Relaxed structures: P63/mmc Nb2AlC(0001) on P21/m Pt6Si5(001)

8 cells of Nb2AlC(0001) on 3 of Pt6Si5(001), with [11-20] along [100]; the film is strained by −0.3% and −1.6% in the plane and +0.9% along its normal. The learned potential PET-MAD placed the film on the substrate, for up to three pairs of terminations. DFT then relaxed up to 6 Å on each side of the interface, with the rest of the substrate held and the rest of the film rigid, and the same atoms of each slab alone.

The interface (16 Al, 16 C, 32 Nb, 36 Pt and 30 Si atoms), relaxed in r2SCAN+rVV10:
130
Lattice="0 6.1741 0 -10.5543 0 0 0 0 40.96" pbc="T T F"
Pt -7.912 4.612 6.697
Pt -4.394 4.612 6.697
Pt -0.876 4.612 6.697
Si -7.911 0.788 6.819
Si -4.393 0.788 6.819
Si -0.875 0.788 6.819
Pt -9.671 2.346 6.861
Pt -6.153 2.346 6.861
Pt -2.635 2.346 6.861
Si -9.672 4.36 8.234
Si -6.154 4.36 8.234
Si -2.636 4.36 8.234
Si -9.675 1.571 9.069
Si -6.157 1.571 9.069
Si -2.639 1.571 9.069
Pt -7.918 5.979 9.159
Pt -4.4 5.979 9.159
Pt -0.882 5.979 9.159
Pt -7.917 1.985 10.742
Pt -4.399 1.985 10.742
Pt -0.881 1.985 10.742
Pt -9.675 4.264 10.668
Pt -6.157 4.264 10.668
Pt -2.639 4.264 10.668
Si -7.916 5.726 11.59
Si -4.398 5.726 11.59
Si -0.879 5.726 11.59
Si -9.675 2.625 12.449
Si -6.157 2.625 12.449
Si -2.639 2.625 12.449
Pt -9.675 4.956 13.414
Pt -6.157 4.956 13.414
Pt -2.639 4.956 13.414
Pt -7.916 1.218 13.462
Pt -4.398 1.218 13.462
Pt -0.879 1.218 13.462
Si -7.916 3.55 14.427
Si -4.398 3.55 14.427
Si -0.879 3.55 14.427
Si -9.675 0.448 15.285
Si -6.157 0.448 15.285
Si -2.639 0.448 15.285
Pt -0.882 1.884 16.148
Pt -6.157 4.218 16.105
Pt -2.588 4.25 16.139
Pt -9.738 4.251 16.135
Pt -7.929 1.927 16.198
Pt -4.391 1.926 16.196
Pt -6.157 0.222 17.72
Si -7.939 4.369 17.739
Pt -9.641 0.228 17.798
Pt -2.685 0.232 17.793
Si -4.385 4.418 17.752
Si -0.887 4.661 17.857
Si -0.89 2.001 18.468
Si -7.948 1.732 18.68
Si -4.389 1.768 18.66
Si -6.191 5.204 19.779
Pt -7.854 3.643 20.089
Pt -4.497 3.68 20.092
Pt -0.902 3.886 20.115
Si -9.605 5.346 20.153
Si -2.724 5.384 20.186
Pt -6.159 1.282 20.29
Pt -9.937 1.51 20.274
Pt -2.439 1.553 20.253
Nb -0.882 5.602 22.428
Nb -8.733 0.94 22.532
Nb -3.563 0.923 22.54
Nb -3.448 4.04 22.526
Nb -8.857 4.069 22.548
Nb -6.198 5.552 22.512
Nb -6.172 2.524 22.578
Nb -0.883 2.486 22.557
C -1.78 0.943 23.747
C -4.41 5.545 23.744
C -6.997 0.954 23.791
C -9.659 2.481 23.756
C -4.392 2.496 23.751
C -7.068 4.054 23.793
C -1.72 4.054 23.772
C -9.68 5.614 23.771
Nb -5.261 0.947 25.035
Nb -10.553 0.951 25.022
Nb -7.912 2.5 25.043
Nb -2.63 2.492 25.029
Nb -10.543 4.046 25.038
Nb -5.256 4.043 25.03
Nb -7.906 5.591 25.038
Nb -2.617 5.58 25.013
Al -8.779 0.954 27.288
Al -3.502 0.954 27.288
Al -6.141 2.498 27.288
Al -0.863 2.498 27.288
Al -8.779 4.041 27.288
Al -3.502 4.041 27.288
Al -6.141 5.585 27.288
Al -0.863 5.585 27.288
Nb -10.541 0.952 29.537
Nb -5.264 0.952 29.537
Nb -7.902 2.496 29.537
Nb -2.625 2.496 29.537
Nb -10.541 4.039 29.537
Nb -5.264 4.039 29.537
Nb -7.902 5.583 29.537
Nb -2.625 5.583 29.537
C -7.028 0.952 30.802
C -1.751 0.952 30.802
C -9.666 2.495 30.802
C -4.389 2.495 30.802
C -7.028 4.039 30.802
C -1.751 4.039 30.802
C -9.666 5.583 30.802
C -4.389 5.583 30.802
Nb -8.788 0.95 32.05
Nb -3.511 0.95 32.05
Nb -6.15 2.493 32.05
Nb -0.873 2.493 32.05
Nb -8.788 4.037 32.05
Nb -3.511 4.037 32.05
Nb -6.15 5.58 32.05
Nb -0.873 5.58 32.05
Al -10.541 0.953 34.283
Al -5.264 0.953 34.283
Al -7.903 2.497 34.283
Al -2.626 2.497 34.283
Al -10.541 4.04 34.283
Al -5.264 4.04 34.283
Al -7.903 5.584 34.283
Al -2.626 5.584 34.283

The strained slab of P63/mmc Nb2AlC(0001) alone (16 Al, 16 C and 32 Nb atoms), relaxed in r2SCAN+rVV10:
64
Lattice="0 6.1741 0 -10.5543 0 0 0 0 25.6" pbc="T T F"
Nb -8.823 0.94 6.92
Nb -3.546 0.94 6.92
Nb -6.185 2.484 6.92
Nb -0.908 2.484 6.92
Nb -8.823 4.027 6.92
Nb -3.546 4.027 6.92
Nb -6.185 5.571 6.92
Nb -0.908 5.571 6.92
C -7.062 0.94 8.12
C -1.785 0.94 8.12
C -9.701 2.484 8.12
C -4.423 2.484 8.12
C -7.062 4.027 8.12
C -1.785 4.027 8.12
C -9.701 5.571 8.12
C -4.423 5.571 8.12
Nb -5.299 0.941 9.39
Nb -0.022 0.94 9.39
Nb -7.938 2.484 9.39
Nb -2.66 2.484 9.39
Nb -5.299 4.028 9.39
Nb -0.022 4.027 9.39
Nb -7.938 5.571 9.39
Nb -2.66 5.571 9.39
Al -8.811 0.942 11.656
Al -3.534 0.942 11.656
Al -6.173 2.486 11.656
Al -0.895 2.486 11.656
Al -8.811 4.029 11.656
Al -3.534 4.029 11.656
Al -6.173 5.573 11.656
Al -0.895 5.573 11.656
Nb -5.296 0.94 13.904
Nb -0.018 0.94 13.904
Nb -7.934 2.484 13.904
Nb -2.657 2.484 13.904
Nb -5.296 4.027 13.904
Nb -0.018 4.027 13.904
Nb -7.934 5.571 13.904
Nb -2.657 5.571 13.904
C -7.06 0.94 15.17
C -1.782 0.94 15.17
C -9.698 2.483 15.17
C -4.421 2.483 15.17
C -7.06 4.027 15.17
C -1.782 4.027 15.17
C -9.698 5.571 15.17
C -4.421 5.571 15.17
Nb -8.82 0.938 16.418
Nb -3.543 0.938 16.418
Nb -6.182 2.482 16.418
Nb -0.905 2.482 16.418
Nb -8.82 4.025 16.418
Nb -3.543 4.025 16.418
Nb -6.182 5.569 16.418
Nb -0.905 5.569 16.418
Al -5.296 0.942 18.651
Al -0.019 0.942 18.651
Al -7.935 2.485 18.651
Al -2.658 2.485 18.651
Al -5.296 4.029 18.651
Al -0.019 4.029 18.651
Al -7.935 5.572 18.651
Al -2.658 5.572 18.651

The interface (16 Al, 16 C, 32 Nb, 36 Pt and 30 Si atoms), relaxed in r2SCAN+rVV10:
130
Lattice="0 6.1741 0 -10.5543 0 0 0 0 40.96" pbc="T T F"
Si -9.671 3.258 6.578
Si -6.152 3.258 6.578
Si -2.634 3.258 6.578
Si -9.671 0.713 7.148
Si -6.153 0.713 7.148
Si -2.635 0.713 7.148
Pt -7.911 4.916 7.163
Pt -4.393 4.916 7.163
Pt -0.875 4.916 7.163
Pt -7.918 0.927 8.872
Pt -4.4 0.927 8.872
Pt -0.882 0.927 8.872
Pt -9.673 3.326 8.948
Pt -6.155 3.326 8.948
Pt -2.637 3.326 8.948
Si -7.913 4.798 9.711
Si -4.395 4.798 9.711
Si -0.877 4.798 9.711
Si -9.673 1.645 10.609
Si -6.155 1.645 10.609
Si -2.637 1.645 10.609
Pt -7.916 0.27 11.647
Pt -4.398 0.27 11.647
Pt -0.879 0.27 11.647
Pt -9.675 4.007 11.598
Pt -6.157 4.007 11.598
Pt -2.639 4.007 11.598
Si -7.916 2.601 12.612
Si -4.398 2.601 12.612
Si -0.879 2.601 12.612
Si -9.675 5.674 13.47
Si -6.157 5.674 13.47
Si -2.639 5.674 13.47
Pt -9.675 3.282 14.3
Pt -6.157 3.282 14.3
Pt -2.639 3.282 14.3
Pt -7.916 0.954 14.374
Pt -4.398 0.954 14.374
Pt -0.879 0.954 14.374
Si -4.404 3.519 15.936
Si -0.878 3.523 15.936
Si -7.91 3.587 15.945
Pt -9.691 5.424 15.939
Pt -6.135 5.429 15.945
Pt -2.64 5.471 15.961
Si -7.909 0.828 16.724
Si -4.426 0.785 16.811
Si -0.861 0.797 16.799
Pt -7.926 2.745 18.128
Si -2.632 4.275 18.073
Pt -4.381 2.708 18.186
Pt -0.878 2.717 18.193
Si -9.704 4.293 18.289
Pt -9.596 0.465 18.403
Si -6.131 4.279 18.389
Pt -6.266 0.435 18.455
Pt -2.623 0.402 18.56
Pt -7.988 4.766 20.077
Si -7.84 0.927 20.43
Pt -6.105 2.628 20.432
Pt -2.615 3.457 20.401
Pt -0.5 5.203 20.358
Pt -4.668 5.301 20.381
Si -1.267 1.31 20.467
Si -3.979 1.442 20.456
Pt -9.692 2.472 20.455
Nb -10.477 3.826 22.644
Nb -5.141 3.789 22.634
Nb -2.534 5.35 22.561
Nb -10.448 0.695 22.664
Nb -5.206 0.728 22.66
Nb -2.558 2.208 22.747
Nb -7.815 2.271 22.689
Nb -7.818 5.41 22.659
C -8.688 0.734 23.927
C -3.445 0.684 23.906
C -6.047 2.271 23.921
C -0.763 2.25 23.891
C -8.713 3.836 23.873
C -3.408 3.832 23.89
C -6.062 5.325 23.871
C -0.798 5.351 23.902
Nb -6.935 3.817 25.149
Nb -6.923 0.72 25.165
Nb -1.655 0.703 25.166
Nb -9.574 2.273 25.167
Nb -4.292 2.267 25.169
Nb -1.655 3.805 25.154
Nb -4.29 5.342 25.158
Nb -9.578 5.351 25.154
Al -10.444 0.72 27.424
Al -5.167 0.72 27.424
Al -7.806 2.263 27.424
Al -2.528 2.263 27.424
Al -10.444 3.807 27.424
Al -5.167 3.807 27.424
Al -7.806 5.35 27.424
Al -2.528 5.35 27.424
Nb -6.929 0.718 29.672
Nb -1.652 0.718 29.672
Nb -9.567 2.261 29.672
Nb -4.29 2.261 29.672
Nb -6.929 3.805 29.672
Nb -1.652 3.805 29.672
Nb -9.567 5.348 29.672
Nb -4.29 5.348 29.672
C -8.693 0.717 30.938
C -3.416 0.717 30.938
C -6.054 2.261 30.938
C -0.777 2.261 30.938
C -8.693 3.804 30.938
C -3.416 3.804 30.938
C -6.054 5.348 30.938
C -0.777 5.348 30.938
Nb -10.453 0.715 32.186
Nb -5.176 0.715 32.186
Nb -7.815 2.259 32.186
Nb -2.538 2.259 32.186
Nb -10.453 3.803 32.186
Nb -5.176 3.803 32.186
Nb -7.815 5.346 32.186
Nb -2.538 5.346 32.186
Al -6.929 0.719 34.419
Al -1.652 0.719 34.419
Al -9.568 2.263 34.419
Al -4.291 2.263 34.419
Al -6.929 3.806 34.419
Al -1.652 3.806 34.419
Al -9.568 5.349 34.419
Al -4.291 5.349 34.419

The interface (16 Al, 16 C, 32 Nb, 36 Pt and 30 Si atoms), relaxed in r2SCAN+rVV10:
130
Lattice="0 6.1741 0 -10.5543 0 0 0 0 40.96" pbc="T T F"
Si -9.665 4.181 6.74
Si -6.147 4.181 6.74
Si -2.629 4.181 6.74
Pt -7.907 2.641 6.75
Pt -4.389 2.641 6.75
Pt -0.871 2.641 6.75
Pt -9.669 0.325 7.177
Pt -6.151 0.325 7.177
Pt -2.633 0.325 7.177
Si -7.91 0.949 8.748
Si -4.391 0.949 8.748
Si -0.873 0.949 8.748
Pt -7.915 4.784 8.7
Pt -4.397 4.784 8.7
Pt -0.879 4.784 8.7
Pt -9.671 2.506 9.047
Pt -6.152 2.506 9.047
Pt -2.634 2.506 9.047
Si -9.674 4.447 10.403
Si -6.156 4.447 10.403
Si -2.638 4.447 10.403
Si -9.675 1.69 11.245
Si -6.157 1.69 11.245
Si -2.639 1.69 11.245
Pt -7.917 5.998 11.208
Pt -4.399 5.998 11.208
Pt -0.881 5.998 11.208
Pt -9.675 4.272 12.801
Pt -6.157 4.272 12.801
Pt -2.639 4.272 12.801
Pt -7.916 1.943 12.876
Pt -4.398 1.943 12.876
Pt -0.879 1.943 12.876
Si -7.916 5.726 13.706
Si -4.398 5.726 13.706
Si -0.879 5.726 13.706
Si -9.675 2.625 14.564
Si -6.157 2.625 14.564
Si -2.639 2.625 14.564
Pt -0.881 1.207 15.52
Pt -6.154 4.962 15.461
Pt -7.926 1.231 15.573
Pt -4.387 1.233 15.572
Pt -9.656 4.948 15.554
Pt -2.643 4.95 15.56
Si -7.931 3.557 16.563
Si -4.373 3.565 16.57
Si -0.871 3.584 16.571
Si -9.671 0.361 17.447
Si -2.622 0.364 17.457
Si -6.149 0.364 17.564
Pt -6.158 4.202 18.027
Pt -0.868 1.855 18.168
Pt -7.937 1.832 18.283
Pt -4.361 1.831 18.277
Pt -9.695 4.236 18.33
Pt -2.606 4.238 18.334
Pt -9.829 0.316 20.041
Pt -2.447 0.318 20.055
Si -8.086 3.578 20.082
Si -4.208 3.586 20.07
Si -0.858 4.621 20.159
Si -7.546 0.853 20.428
Si -4.746 0.873 20.423
Si -0.818 2.128 20.495
Pt -6.141 5.002 20.513
Nb -8.816 1.968 22.419
Nb -3.513 1.969 22.445
Nb -8.758 5.05 22.364
Nb -3.544 5.068 22.407
Nb -0.891 0.382 22.498
Nb -6.17 0.477 22.608
Nb -6.187 3.467 22.586
Nb -0.89 3.508 22.575
C -9.674 0.41 23.708
C -9.669 3.523 23.718
C -4.41 3.513 23.733
C -4.374 0.426 23.77
C -1.749 1.936 23.765
C -7.08 1.973 23.808
C -7.05 5.024 23.755
C -1.788 5.062 23.754
Nb -7.925 0.405 25.013
Nb -2.643 0.417 25.009
Nb -10.532 1.953 24.991
Nb -5.265 1.964 25.044
Nb -7.93 3.513 25.026
Nb -2.652 3.506 24.982
Nb -5.271 5.044 25.018
Nb -10.542 5.058 24.982
Al -6.15 0.418 27.265
Al -0.873 0.418 27.265
Al -8.788 1.962 27.265
Al -3.511 1.962 27.265
Al -6.15 3.505 27.265
Al -0.873 3.505 27.265
Al -8.788 5.049 27.265
Al -3.511 5.049 27.265
Nb -7.911 0.416 29.514
Nb -2.634 0.416 29.514
Nb -10.55 1.96 29.514
Nb -5.273 1.96 29.514
Nb -7.911 3.503 29.514
Nb -2.634 3.503 29.514
Nb -10.55 5.047 29.514
Nb -5.273 5.047 29.514
C -9.675 0.416 30.779
C -4.398 0.416 30.779
C -7.037 1.96 30.779
C -1.76 1.96 30.779
C -9.675 3.503 30.779
C -4.398 3.503 30.779
C -7.037 5.047 30.779
C -1.76 5.047 30.779
Nb -6.159 0.414 32.027
Nb -0.882 0.414 32.027
Nb -8.797 1.958 32.027
Nb -3.52 1.958 32.027
Nb -6.159 3.501 32.027
Nb -0.882 3.501 32.027
Nb -8.797 5.045 32.027
Nb -3.52 5.045 32.027
Al -7.912 0.418 34.26
Al -2.635 0.418 34.26
Al -10.55 1.961 34.26
Al -5.273 1.961 34.26
Al -7.912 3.505 34.26
Al -2.635 3.505 34.26
Al -10.55 5.048 34.26
Al -5.273 5.048 34.26
